Relaxed structures from a DFT study of SiH3(NiPr2) adsorbed on Si0.5Ge0.5(100)-(2×1), with one H on each dimer atom

They can include metastable forms and reference structures, such as a clean host or a free molecule. Learned potentials proposed many of the starting structures, and made any amorphous part.

A slab (C6Ge28H41NSi29), relaxed in r2SCAN+rVV10 with the first 32 atoms held:
105
Lattice="11.0667 0 0 0 11.0667 0 0 0 32" pbc="T T F"
H 3.598 0.842 5.015
H 9.121 0.841 5.006
H 4.704 1.916 5.021
H 10.257 1.954 5.036
H 0.807 3.582 5.037
H 6.372 3.599 5.017
H 1.93 4.685 5.029
H 7.483 4.721 5.046
H 9.133 6.326 5.044
H 3.584 6.371 5
H 4.724 7.489 5.036
H 10.237 7.505 5.044
H 0.831 9.102 5.049
H 6.342 9.119 5.042
H 1.928 10.234 5.017
H 7.467 10.225 5.018
Ge 2.767 0 5.959
Ge 8.3 0 5.959
Si 0 2.767 5.959
Ge 5.533 2.767 5.959
Ge 2.767 5.533 5.959
Si 8.3 5.533 5.959
Si 0 8.3 5.959
Si 5.533 8.3 5.959
Si 1.383 1.383 7.343
Ge 6.917 1.383 7.343
Si 4.15 4.15 7.343
Ge 9.683 4.15 7.343
Si 1.383 6.917 7.343
Si 6.917 6.917 7.343
Ge 4.15 9.683 7.343
Ge 9.683 9.683 7.343
Si 2.725 2.807 8.674
Si 0.051 5.513 8.703
Ge 5.533 5.533 8.721
Ge 2.754 8.276 8.742
Si 8.257 8.303 8.687
Si 5.549 11.047 8.715
Ge 11.065 0.045 8.76
Ge 8.332 2.741 8.788
Ge 4.118 1.386 9.984
Ge 9.663 6.899 9.985
Si 1.371 4.129 10.136
Si 6.932 4.164 10.062
Si 1.396 9.701 10.054
Si 9.716 1.399 10.228
Ge 4.162 6.916 10.223
Ge 6.904 9.663 10.169
Ge 5.531 2.778 11.368
Si 8.279 5.544 11.358
Ge 11.05 8.325 11.359
Si 2.771 11.056 11.352
Si 0.04 2.765 11.577
Ge 2.73 5.491 11.623
Si 5.536 8.302 11.642
Ge 8.34 11.057 11.629
Si 1.46 1.286 12.816
Ge 9.638 4.239 12.847
Si 6.989 6.837 12.849
Si 4.08 9.772 12.834
Ge 6.829 1.433 12.924
Ge 1.285 6.993 12.925
Si 9.779 9.61 12.907
Ge 4.224 4.075 12.963
Si 5 0.449 14.105
Ge 3.261 2.162 14.145
Ge 7.789 3.311 14.149
Si 6.082 5.063 14.114
Si 10.521 6.057 14.13
Ge 8.797 7.788 14.119
Ge 2.258 8.888 14.117
Si 0.505 10.597 14.066
H 5.356 0.048 15.497
H 5.774 5.457 15.519
H 10.841 5.659 15.533
H 0.162 11.014 15.458
H 2.836 2.466 15.589
H 8.196 2.97 15.593
H 2.806 6.102 15.606
H 8.381 8.159 15.551
H 2.656 8.529 15.555
H 4.985 7.744 16.037
H 2.033 4.672 16.306
C 2.727 5.491 16.507
H 3.704 5.045 16.705
C 5.25 8.123 17.026
H 5.056 9.198 17.037
H 6.322 7.972 17.178
H 1.204 6.637 17.446
H 0.857 8.97 17.521
C 2.225 6.318 17.689
N 2.994 7.557 17.877
H 2.939 10.187 17.854
H 4.672 6.351 18.063
C 4.441 7.42 18.113
Si 2.143 9 18.264
H 1.534 4.584 18.799
C 2.158 5.467 18.958
H 3.153 5.12 19.247
C 4.849 7.912 19.501
H 4.669 8.986 19.601
H 5.913 7.742 19.675
H 1.813 9.184 19.709
H 1.742 6.04 19.788
H 4.282 7.4 20.28

A slab (C6Ge28H41NSi29), relaxed in r2SCAN+rVV10 with the first 32 atoms held:
105
Lattice="11.0667 0 0 0 11.0667 0 0 0 32" pbc="T T F"
H 3.598 0.842 5.015
H 9.121 0.841 5.006
H 4.704 1.916 5.021
H 10.257 1.954 5.036
H 0.807 3.582 5.037
H 6.372 3.599 5.017
H 1.93 4.685 5.029
H 7.483 4.721 5.046
H 9.133 6.326 5.044
H 3.584 6.371 5
H 4.724 7.489 5.036
H 10.237 7.505 5.044
H 0.831 9.102 5.049
H 6.342 9.119 5.042
H 1.928 10.234 5.017
H 7.467 10.225 5.018
Ge 2.767 0 5.959
Ge 8.3 0 5.959
Si 0 2.767 5.959
Ge 5.533 2.767 5.959
Ge 2.767 5.533 5.959
Si 8.3 5.533 5.959
Si 0 8.3 5.959
Si 5.533 8.3 5.959
Si 1.383 1.383 7.343
Ge 6.917 1.383 7.343
Si 4.15 4.15 7.343
Ge 9.683 4.15 7.343
Si 1.383 6.917 7.343
Si 6.917 6.917 7.343
Ge 4.15 9.683 7.343
Ge 9.683 9.683 7.343
Si 2.725 2.807 8.676
Si 0.051 5.512 8.704
Ge 5.532 5.533 8.719
Ge 2.753 8.277 8.742
Si 8.259 8.303 8.689
Si 5.549 11.048 8.715
Ge 11.065 0.045 8.759
Ge 8.333 2.74 8.787
Ge 4.117 1.385 9.988
Ge 9.667 6.9 9.987
Si 1.368 4.127 10.138
Si 6.93 4.163 10.056
Si 1.395 9.702 10.055
Si 9.719 1.399 10.228
Ge 4.159 6.915 10.22
Ge 6.907 9.667 10.168
Ge 5.534 2.778 11.367
Si 8.276 5.543 11.35
Ge 11.057 8.323 11.364
Si 2.766 11.058 11.357
Si 0.039 2.764 11.584
Ge 2.728 5.489 11.623
Si 5.535 8.302 11.633
Ge 8.345 11.06 11.63
Si 1.459 1.286 12.832
Ge 9.629 4.24 12.844
Si 6.987 6.84 12.835
Si 4.081 9.768 12.828
Ge 6.836 1.438 12.926
Ge 1.284 6.984 12.936
Si 9.781 9.61 12.907
Ge 4.226 4.075 12.96
Si 5.01 0.44 14.097
Ge 3.278 2.156 14.144
Si 6.072 5.08 14.11
Si 10.505 6.06 14.122
Ge 8.788 7.791 14.111
Ge 2.268 8.878 14.124
Si 0.509 10.586 14.073
Ge 7.777 3.326 14.156
H 5.358 0.028 15.489
H 5.753 5.499 15.507
H 10.823 5.641 15.514
H 8.361 8.162 15.54
H 0.167 10.982 15.471
H 2.886 2.46 15.597
H 8.171 2.991 15.604
H 2.677 8.564 15.572
H 2.051 4.744 15.74
H 10.909 3.236 15.868
H 2.308 6.346 16.44
H 3.573 5.116 16.566
C 2.492 5.278 16.583
C 11.005 2.738 16.836
H 10.308 1.898 16.859
H 0.946 2.324 16.91
H 0.359 7.527 17.419
H 9.325 6.329 17.683
H 9.654 4.008 17.875
C 1.889 4.801 17.902
N 0.424 4.938 17.907
H 2.111 3.734 18.006
C 10.701 3.7 17.983
Si 10.722 6.451 18.171
H 2.369 6.598 19.025
H 3.616 5.357 19.091
C 2.536 5.518 19.085
C 10.844 3 19.335
H 10.21 2.112 19.383
H 0.809 2.676 19.499
H 10.661 6.901 19.594
H 2.123 5.164 20.031
H 10.565 3.67 20.149

A slab (C6Ge28H41NSi29), relaxed in r2SCAN+rVV10 with the first 32 atoms held:
105
Lattice="11.0667 0 0 0 11.0667 0 0 0 32" pbc="T T F"
H 3.598 0.842 5.015
H 9.121 0.841 5.006
H 4.704 1.916 5.021
H 10.257 1.954 5.036
H 0.807 3.582 5.037
H 6.372 3.599 5.017
H 1.93 4.685 5.029
H 7.483 4.721 5.046
H 9.133 6.326 5.044
H 3.584 6.371 5
H 4.724 7.489 5.036
H 10.237 7.505 5.044
H 0.831 9.102 5.049
H 6.342 9.119 5.042
H 1.928 10.234 5.017
H 7.467 10.225 5.018
Ge 2.767 0 5.959
Ge 8.3 0 5.959
Si 0 2.767 5.959
Ge 5.533 2.767 5.959
Ge 2.767 5.533 5.959
Si 8.3 5.533 5.959
Si 0 8.3 5.959
Si 5.533 8.3 5.959
Si 1.383 1.383 7.343
Ge 6.917 1.383 7.343
Si 4.15 4.15 7.343
Ge 9.683 4.15 7.343
Si 1.383 6.917 7.343
Si 6.917 6.917 7.343
Ge 4.15 9.683 7.343
Ge 9.683 9.683 7.343
Si 2.724 2.806 8.675
Si 0.049 5.512 8.702
Ge 5.535 5.532 8.722
Ge 2.752 8.279 8.742
Si 8.258 8.303 8.689
Si 5.551 11.047 8.713
Ge 11.063 0.047 8.761
Ge 8.333 2.74 8.787
Ge 4.121 1.384 9.983
Ge 9.664 6.899 9.986
Si 1.363 4.125 10.134
Si 6.934 4.161 10.062
Si 1.393 9.702 10.056
Si 9.714 1.399 10.233
Ge 4.162 6.919 10.219
Ge 6.909 9.671 10.169
Ge 5.537 2.771 11.368
Si 8.282 5.541 11.358
Ge 11.048 8.326 11.362
Si 2.771 11.058 11.351
Si 0.034 2.764 11.585
Ge 2.724 5.49 11.607
Si 5.539 8.309 11.633
Ge 8.341 11.062 11.644
Si 1.46 1.284 12.818
Si 6.989 6.844 12.834
Si 4.083 9.774 12.829
Ge 6.828 1.439 12.947
Ge 4.218 4.076 12.939
Ge 9.63 4.238 12.863
Ge 1.285 6.984 12.919
Si 9.782 9.609 12.919
Si 4.987 0.453 14.109
Ge 3.257 2.176 14.143
Si 6.048 5.093 14.099
Si 10.525 6.056 14.134
Ge 8.797 7.78 14.118
Ge 2.275 8.866 14.114
Si 0.527 10.581 14.062
Ge 7.755 3.346 14.16
H 5.314 0.033 15.503
H 5.705 5.505 15.493
H 10.864 5.678 15.536
H 0.198 11.008 15.451
H 2.846 2.513 15.585
H 8.125 3.046 15.621
H 8.363 8.121 15.551
H 2.677 8.521 15.556
H 8.93 0.761 15.785
H 0.117 2.339 15.839
H 8.73 10.241 16.538
C 8.537 0.242 16.661
H 7.454 0.388 16.691
C 0.039 2.843 16.806
H 0.734 3.685 16.81
H 10.098 3.254 16.897
H 10.74 9.114 17.42
H 1.763 10.348 17.591
H 1.416 1.587 17.828
N 10.656 0.642 17.886
C 9.189 0.763 17.939
H 8.96 1.829 18.021
C 0.368 1.886 17.95
Si 0.388 10.209 18.133
H 8.785 10.058 19.127
C 8.601 0.069 19.166
H 7.519 0.213 19.211
C 0.241 2.588 19.303
H 0.872 3.478 19.34
H 10.278 2.907 19.483
H 0.512 9.773 19.556
H 9.045 0.455 20.085
H 0.536 1.92 20.114
